Relaxed structures from a DFT study of S on As's site at the Ga core of the 30° Shockley partial in GaAs (F-43m)

They can include metastable forms and reference structures, such as a clean host or a free molecule. Learned potentials proposed many of the starting structures, and made any amorphous part.

The defect in the perfect supercell (As287Ga288S), relaxed in r2SCAN:
576
Lattice="20.8284 -19.6372 0 20.8284 19.6372 0 0 0 16.0337" pbc="T T T"
As 20.83 -17.182 0
Ga 23.145 -16.364 0
As 16.201 -13.909 -0.001
As 23.144 -13.91 0
Ga 18.516 -13.091 -0.001
Ga 25.458 -13.093 0
As 11.572 -10.637 -0.001
As 18.515 -10.637 -0.001
As 25.458 -10.638 0
Ga 13.886 -9.818 0
Ga 20.828 -9.818 0
Ga 27.77 -9.822 0.002
As 13.886 -7.364 -0.001
As 20.828 -7.364 -0.001
As 27.769 -7.366 0
Ga 30.079 -6.556 0.01
Ga 9.258 -6.546 0
Ga 16.2 -6.545 0
Ga 23.141 -6.546 0
As 9.257 -4.092 0
As 16.201 -4.091 0
As 23.143 -4.091 -0.001
As 37.014 -4.1 0.005
Ga 4.629 -3.273 0
Ga 11.571 -3.273 0
Ga 18.514 -3.272 0.001
Ga 25.454 -3.27 0
Ga 32.384 -3.263 0.027
As 4.629 -0.819 -0.001
As 11.571 -0.819 0
As 18.514 -0.818 0
As 25.454 -0.817 -0.001
As 39.344 -0.817 0.001
Ga 0.005 0.002 0
Ga 6.944 -0.001 0
Ga 13.885 -0.001 0
Ga 20.827 0.001 0
Ga 27.764 0.005 0.001
Ga 34.722 0.01 0.01
As 6.943 2.454 0
As 13.885 2.455 0
As 20.828 2.455 0
As 27.77 2.456 -0.001
As 34.716 2.459 -0.001
Ga 9.257 3.271 0
Ga 16.198 3.273 0
Ga 23.141 3.273 0
Ga 30.082 3.274 0
Ga 37.032 3.276 0.001
As 9.257 5.727 0
As 16.198 5.729 0
As 23.143 5.727 0
As 30.086 5.727 -0.001
Ga 11.57 6.542 0
Ga 18.514 6.544 0
Ga 25.457 6.546 0
Ga 32.4 6.547 0
As 11.571 9.001 0.001
As 18.515 8.999 0
As 25.458 8.999 0
Ga 20.83 9.817 0
Ga 27.772 9.817 0
As 13.889 12.293 0.003
As 20.83 12.272 0
As 27.772 12.271 0
Ga 16.213 13.082 0
Ga 23.145 13.091 0
As 23.141 15.546 0
Ga 19.675 -16.362 2.005
As 19.672 -13.909 2.003
As 26.614 -13.911 2.004
Ga 15.044 -13.09 2.004
Ga 21.987 -13.091 2.004
As 15.044 -10.636 2.003
As 21.986 -10.637 2.003
As 28.926 -10.64 2.005
Ga 10.414 -9.819 2.004
Ga 17.358 -9.818 2.004
Ga 24.299 -9.819 2.004
As 10.415 -7.365 2.004
As 17.358 -7.364 2.003
As 24.3 -7.364 2.003
As 31.24 -7.369 2.009
Ga 33.55 -6.555 2.014
Ga 12.729 -6.546 2.004
Ga 19.671 -6.545 2.005
Ga 26.612 -6.547 2.006
As 5.785 -4.092 2.004
As 12.728 -4.092 2.004
As 19.673 -4.09 2.004
As 26.623 -4.092 1.997
As 33.57 -4.1 1.994
Ga 8.099 -3.274 2.005
Ga 15.042 -3.273 2.004
Ga 21.986 -3.272 2.005
Ga 28.936 -3.268 2.005
Ga 35.878 -3.262 2.014
As 1.158 -0.818 2.004
As 8.1 -0.819 2.004
As 15.042 -0.818 2.004
As 21.985 -0.818 2.004
As 28.929 -0.818 2
As 35.876 -0.813 2.008
Ga 3.474 0 2.005
Ga 10.414 -0.001 2.005
Ga 17.355 0.001 2.005
Ga 24.297 0.002 2.005
Ga 31.242 -0.008 2.004
Ga 38.192 0.006 2.007
As 31.247 2.447 1.997
As 3.473 2.454 2.004
As 10.414 2.454 2.004
As 17.355 2.456 2.004
As 24.299 2.455 2.004
As 38.188 2.458 2.004
Ga 5.787 3.271 2.005
Ga 12.727 3.272 2.005
Ga 19.669 3.273 2.004
Ga 26.612 3.274 2.005
Ga 33.557 3.276 2.006
As 12.728 5.728 2.004
As 19.67 5.727 2.004
As 26.614 5.727 2.004
As 33.558 5.728 2.003
Ga 8.099 6.542 2.005
Ga 15.04 6.548 2.003
Ga 21.985 6.545 2.004
Ga 28.928 6.545 2.004
As 15.041 9.008 2.002
As 21.985 9 2.004
As 28.929 8.998 2.004
Ga 10.411 9.811 2.008
Ga 17.358 9.816 2.005
Ga 24.3 9.818 2.004
As 17.36 12.272 2.007
As 24.3 12.272 2.004
Ga 19.675 13.091 2.004
Ga 26.615 13.091 2.004
As 19.665 15.545 2.001
Ga 21.984 16.366 2.003
As 20.83 -17.181 4.008
Ga 23.145 -16.364 4.008
As 16.202 -13.908 4.008
As 23.143 -13.91 4.008
Ga 18.516 -13.089 4.008
Ga 25.457 -13.093 4.009
As 11.572 -10.638 4.008
As 18.516 -10.636 4.008
As 25.456 -10.638 4.008
Ga 13.886 -9.818 4.008
Ga 20.829 -9.818 4.008
Ga 27.768 -9.822 4.01
As 13.886 -7.364 4.008
As 20.83 -7.363 4.008
As 27.769 -7.366 4.009
Ga 9.257 -6.546 4.008
Ga 16.2 -6.545 4.008
Ga 23.143 -6.545 4.008
Ga 30.079 -6.549 4.012
As 9.256 -4.092 4.008
As 16.2 -4.091 4.008
As 23.148 -4.091 4.006
As 30.087 -4.094 4.007
As 37.029 -4.091 4.011
Ga 4.628 -3.273 4.008
Ga 11.571 -3.273 4.009
Ga 18.514 -3.272 4.009
Ga 25.462 -3.272 4.006
Ga 32.393 -3.268 4.006
As 4.629 -0.819 4.008
As 11.571 -0.819 4.008
As 18.513 -0.817 4.008
As 25.458 -0.819 4.007
As 32.403 -0.817 4.007
As 39.345 -0.817 4.009
Ga 0.004 0.003 4.009
Ga 6.944 -0.001 4.009
Ga 13.885 0 4.009
Ga 20.826 0.001 4.009
Ga 27.77 0.001 4.008
Ga 34.716 0.007 4.012
As 6.943 2.453 4.008
As 13.885 2.455 4.008
As 20.827 2.455 4.008
As 27.772 2.453 4.006
As 34.716 2.458 4.008
Ga 9.257 3.27 4.009
Ga 16.198 3.274 4.009
Ga 23.14 3.273 4.008
Ga 30.087 3.268 4.005
Ga 37.031 3.277 4.01
As 9.257 5.725 4.009
As 16.198 5.731 4.007
As 23.142 5.728 4.008
As 30.088 5.722 4.006
Ga 11.57 6.542 4.009
Ga 18.513 6.545 4.009
Ga 25.456 6.546 4.008
Ga 32.4 6.546 4.008
As 11.57 8.998 4.01
As 18.514 9 4.008
As 25.457 9 4.008
Ga 13.883 9.816 4.01
Ga 20.829 9.818 4.009
Ga 27.771 9.818 4.009
As 13.886 12.272 4.012
As 20.829 12.273 4.008
As 27.771 12.272 4.008
Ga 16.2 13.092 4.009
Ga 23.144 13.091 4.008
As 23.14 15.545 4.007
Ga 18.516 16.368 4.01
Ga 19.675 -16.361 6.013
As 19.673 -13.908 6.012
As 26.613 -13.911 6.012
Ga 15.044 -13.089 6.012
Ga 21.987 -13.091 6.013
As 15.044 -10.636 6.012
As 21.986 -10.636 6.012
As 28.926 -10.639 6.013
Ga 10.414 -9.819 6.012
Ga 17.358 -9.817 6.012
Ga 24.299 -9.819 6.013
As 10.415 -7.365 6.012
As 17.358 -7.363 6.012
As 24.299 -7.364 6.012
As 31.241 -7.367 6.012
Ga 12.729 -6.546 6.013
Ga 19.671 -6.545 6.012
Ga 26.611 -6.546 6.013
Ga 33.552 -6.545 6.014
As 5.784 -4.093 6.013
As 12.729 -4.091 6.012
As 19.674 -4.09 6.011
As 26.616 -4.092 6.012
As 33.557 -4.091 6.013
Ga 8.099 -3.274 6.013
Ga 15.043 -3.272 6.013
Ga 21.988 -3.272 6.012
Ga 28.926 -3.27 6.012
Ga 35.87 -3.268 6.014
As 1.158 -0.818 6.012
As 8.1 -0.82 6.013
As 15.043 -0.818 6.012
As 21.986 -0.818 6.011
As 28.929 -0.818 6.011
As 35.875 -0.815 6.012
Ga 3.473 0 6.013
Ga 10.414 -0.002 6.013
Ga 17.355 0.002 6.013
Ga 24.299 0 6.012
Ga 31.24 0.002 6.012
Ga 38.189 0.005 6.013
As 3.472 2.454 6.012
As 10.414 2.453 6.013
As 17.355 2.458 6.013
As 24.3 2.454 6.011
As 31.245 2.453 6.012
As 38.188 2.457 6.012
Ga 5.786 3.271 6.013
Ga 12.727 3.271 6.013
Ga 19.669 3.273 6.013
Ga 26.613 3.273 6.012
Ga 33.557 3.277 6.012
As 12.728 5.726 6.013
As 19.67 5.728 6.013
As 26.615 5.726 6.011
As 33.558 5.729 6.012
Ga 8.099 6.543 6.013
Ga 15.041 6.545 6.013
Ga 21.985 6.546 6.013
Ga 28.929 6.542 6.012
As 15.042 9.001 6.013
As 21.985 9 6.013
As 28.93 8.997 6.011
Ga 10.41 9.815 6.013
Ga 17.356 9.818 6.013
Ga 24.3 9.819 6.013
As 17.357 12.273 6.012
As 24.3 12.273 6.013
Ga 19.672 13.092 6.012
Ga 26.615 13.091 6.013
As 19.671 15.546 6.013
Ga 21.986 16.365 6.013
As 20.831 -17.181 8.017
Ga 23.145 -16.364 8.017
As 16.201 -13.908 8.016
As 23.144 -13.91 8.017
Ga 18.516 -13.089 8.016
Ga 25.457 -13.093 8.017
As 11.572 -10.637 8.016
As 18.515 -10.636 8.016
As 25.456 -10.638 8.017
Ga 13.886 -9.818 8.017
Ga 20.828 -9.818 8.017
Ga 27.769 -9.821 8.016
As 13.887 -7.364 8.016
As 20.828 -7.363 8.016
As 27.769 -7.366 8.016
Ga 9.258 -6.547 8.017
Ga 16.201 -6.545 8.017
Ga 23.141 -6.545 8.017
Ga 30.079 -6.548 8.012
As 9.257 -4.092 8.017
As 16.201 -4.091 8.016
As 23.146 -4.091 8.017
As 30.086 -4.093 8.016
As 37.03 -4.091 8.014
Ga 4.626 -3.273 8.018
Ga 11.571 -3.273 8.017
Ga 18.515 -3.272 8.016
Ga 25.459 -3.272 8.019
Ga 32.392 -3.267 8.02
As 4.628 -0.819 8.017
As 11.572 -0.819 8.017
As 18.514 -0.817 8.016
As 25.457 -0.818 8.016
As 32.403 -0.817 8.016
As 39.345 -0.816 8.015
Ga 0.004 0.003 8.017
Ga 6.943 -0.001 8.017
Ga 13.885 0 8.017
Ga 20.828 0.001 8.016
Ga 27.768 0.002 8.015
Ga 34.715 0.007 8.012
As 6.942 2.453 8.017
As 13.885 2.455 8.017
As 20.828 2.455 8.016
As 27.771 2.454 8.016
As 34.716 2.458 8.015
Ga 9.256 3.27 8.017
Ga 16.197 3.275 8.018
Ga 23.142 3.273 8.016
Ga 30.085 3.27 8.018
Ga 37.031 3.277 8.015
As 9.256 5.726 8.017
As 16.197 5.732 8.019
As 23.143 5.727 8.016
As 30.088 5.724 8.017
Ga 11.569 6.542 8.017
Ga 18.512 6.546 8.017
Ga 25.457 6.545 8.016
Ga 32.4 6.547 8.016
As 11.57 8.998 8.016
As 18.512 9.001 8.017
As 25.458 8.999 8.016
Ga 13.883 9.816 8.018
Ga 20.828 9.819 8.017
Ga 27.773 9.817 8.016
As 13.887 12.273 8.014
As 20.827 12.274 8.017
As 27.772 12.271 8.016
Ga 16.2 13.092 8.016
Ga 23.143 13.092 8.017
As 23.138 15.546 8.019
Ga 18.517 16.368 8.018
Ga 19.674 -16.362 10.021
As 19.672 -13.909 10.02
As 26.614 -13.911 10.021
Ga 15.044 -13.089 10.021
Ga 21.986 -13.091 10.021
As 15.044 -10.636 10.02
As 21.986 -10.637 10.02
As 28.926 -10.639 10.02
Ga 10.415 -9.819 10.021
Ga 17.358 -9.817 10.021
Ga 24.299 -9.819 10.021
As 10.415 -7.365 10.021
As 17.358 -7.364 10.021
As 24.299 -7.364 10.02
As 31.239 -7.369 10.015
Ga 33.549 -6.553 10.011
Ga 12.729 -6.546 10.021
Ga 19.672 -6.545 10.021
Ga 26.611 -6.546 10.019
As 5.785 -4.092 10.02
As 12.729 -4.092 10.021
As 19.673 -4.091 10.021
As 26.621 -4.092 10.024
As 33.569 -4.099 10.03
Ga 8.1 -3.273 10.021
Ga 15.043 -3.273 10.021
Ga 21.986 -3.272 10.021
Ga 28.934 -3.268 10.019
Ga 35.876 -3.262 10.011
As 1.157 -0.818 10.021
As 8.1 -0.819 10.021
As 15.043 -0.819 10.021
As 21.985 -0.818 10.02
As 28.928 -0.818 10.021
As 35.876 -0.813 10.015
Ga 3.473 0 10.022
Ga 10.414 -0.001 10.021
Ga 17.356 0.001 10.021
Ga 24.297 0.002 10.02
Ga 31.24 -0.007 10.02
Ga 38.192 0.006 10.018
As 31.247 2.448 10.024
As 3.472 2.454 10.021
As 10.414 2.454 10.021
As 17.356 2.456 10.021
As 24.299 2.455 10.02
As 38.187 2.458 10.019
Ga 5.786 3.272 10.022
Ga 12.727 3.272 10.022
Ga 19.67 3.273 10.02
Ga 26.612 3.274 10.02
Ga 33.557 3.276 10.019
As 12.728 5.728 10.021
As 19.671 5.727 10.02
As 26.615 5.727 10.02
As 33.558 5.728 10.02
Ga 8.099 6.542 10.021
Ga 21.985 6.545 10.02
Ga 28.928 6.545 10.02
Ga 15.039 6.55 10.026
As 15.039 9.011 10.028
As 21.986 9 10.019
As 28.93 8.998 10.02
Ga 10.411 9.812 10.018
Ga 17.357 9.817 10.023
Ga 24.3 9.818 10.02
As 17.358 12.273 10.019
As 24.3 12.272 10.02
Ga 19.674 13.092 10.023
Ga 26.615 13.091 10.02
As 19.662 15.546 10.027
Ga 21.982 16.366 10.025
As 20.828 -17.183 12.025
Ga 23.143 -16.364 12.026
As 16.202 -13.909 12.024
As 23.143 -13.91 12.025
Ga 18.516 -13.09 12.025
Ga 25.457 -13.093 12.025
As 11.572 -10.637 12.025
As 18.515 -10.637 12.025
As 25.456 -10.638 12.025
Ga 13.886 -9.818 12.025
Ga 20.829 -9.818 12.026
Ga 27.769 -9.822 12.024
As 13.886 -7.364 12.025
As 20.829 -7.364 12.025
As 27.767 -7.366 12.024
Ga 30.078 -6.555 12.014
Ga 9.258 -6.546 12.025
Ga 16.2 -6.545 12.025
Ga 23.142 -6.545 12.025
As 9.257 -4.092 12.025
As 16.2 -4.091 12.025
As 23.144 -4.091 12.025
As 30.088 -4.101 12.04
As 37.01 -4.099 12.021
Ga 4.63 -3.273 12.026
Ga 11.572 -3.273 12.025
Ga 18.514 -3.272 12.025
Ga 25.455 -3.271 12.024
Ga 32.383 -3.262 12.003
As 4.63 -0.819 12.025
As 11.572 -0.819 12.025
As 18.513 -0.818 12.025
As 25.455 -0.818 12.024
As 32.411 -0.819 12.04
As 39.341 -0.817 12.024
Ga 0.003 0.002 12.026
Ga 6.944 0 12.026
Ga 13.885 -0.001 12.025
Ga 20.826 0.001 12.025
Ga 27.764 0.005 12.022
Ga 34.721 0.01 12.013
As 6.944 2.454 12.025
As 13.885 2.454 12.025
As 20.827 2.455 12.024
As 27.77 2.456 12.024
As 34.716 2.459 12.024
Ga 9.257 3.272 12.026
Ga 16.199 3.273 12.026
Ga 23.14 3.273 12.024
Ga 30.083 3.274 12.023
Ga 37.032 3.276 12.024
As 9.257 5.728 12.026
As 16.2 5.729 12.026
As 23.142 5.727 12.024
As 30.087 5.726 12.024
Ga 11.571 6.543 12.027
Ga 18.515 6.544 12.025
Ga 25.456 6.546 12.024
Ga 32.4 6.546 12.024
As 11.57 9.002 12.025
As 18.516 8.999 12.024
As 25.457 9 12.024
Ga 13.878 9.822 12.037
Ga 20.831 9.817 12.025
Ga 27.772 9.818 12.024
As 13.887 12.294 12.021
As 20.831 12.272 12.024
As 27.772 12.272 12.024
Ga 16.211 13.084 12.027
Ga 23.146 13.091 12.025
As 23.143 15.545 12.026
Ga 18.51 16.37 12.036
Ga 19.671 -16.367 14.03
As 19.671 -13.912 14.029
As 26.616 -13.908 14.029
Ga 15.044 -13.09 14.029
Ga 21.986 -13.093 14.03
As 15.043 -10.637 14.029
As 21.986 -10.638 14.029
As 28.932 -10.63 14.029
Ga 10.414 -9.819 14.029
Ga 17.357 -9.818 14.029
Ga 24.3 -9.82 14.03
As 10.415 -7.365 14.029
As 17.357 -7.364 14.029
As 24.3 -7.365 14.029
As 31.236 -7.346 14.028
Ga 33.553 -6.571 14.031
Ga 12.729 -6.546 14.029
Ga 19.671 -6.545 14.029
Ga 26.612 -6.547 14.03
As 5.786 -4.092 14.03
As 12.729 -4.091 14.029
As 19.671 -4.091 14.029
As 26.612 -4.092 14.029
S 33.556 -4.09 14.031
Ga 8.101 -3.274 14.03
Ga 15.043 -3.273 14.03
Ga 21.985 -3.272 14.029
Ga 28.916 -3.263 14.028
Ga 35.9 -3.259 14.032
As 1.158 -0.818 14.029
As 8.101 -0.819 14.029
As 15.043 -0.818 14.029
As 21.984 -0.818 14.029
As 28.923 -0.814 14.028
As 35.854 -0.817 14.028
Ga 3.474 0.001 14.03
Ga 10.415 -0.001 14.03
Ga 17.356 0 14.03
Ga 24.296 0.002 14.029
Ga 31.23 0.009 14.028
Ga 38.189 -0.006 14.031
As 38.181 2.449 14.029
As 3.473 2.455 14.029
As 10.414 2.454 14.03
As 17.357 2.455 14.03
As 24.298 2.455 14.028
As 31.243 2.458 14.028
Ga 5.787 3.274 14.03
Ga 12.728 3.271 14.03
Ga 19.67 3.272 14.03
Ga 26.61 3.275 14.028
Ga 33.557 3.276 14.029
As 12.728 5.727 14.03
As 19.672 5.727 14.029
As 26.613 5.728 14.028
As 33.558 5.728 14.028
Ga 8.102 6.548 14.03
Ga 15.041 6.544 14.03
Ga 21.986 6.545 14.029
Ga 28.927 6.545 14.028
As 15.043 9.003 14.031
As 21.987 8.999 14.029
As 28.929 8.999 14.028
Ga 10.421 9.819 14.031
Ga 17.36 9.812 14.029
Ga 24.301 9.818 14.029
As 17.363 12.269 14.029
As 24.301 12.272 14.029
Ga 19.679 13.09 14.029
Ga 26.616 13.09 14.029
As 19.67 15.545 14.03
Ga 21.988 16.366 14.03
As 30.091 -4.101 16.015
As 32.411 -0.821 16.014
Ga 13.88 9.82 16.029
Ga 18.513 16.37 16.029
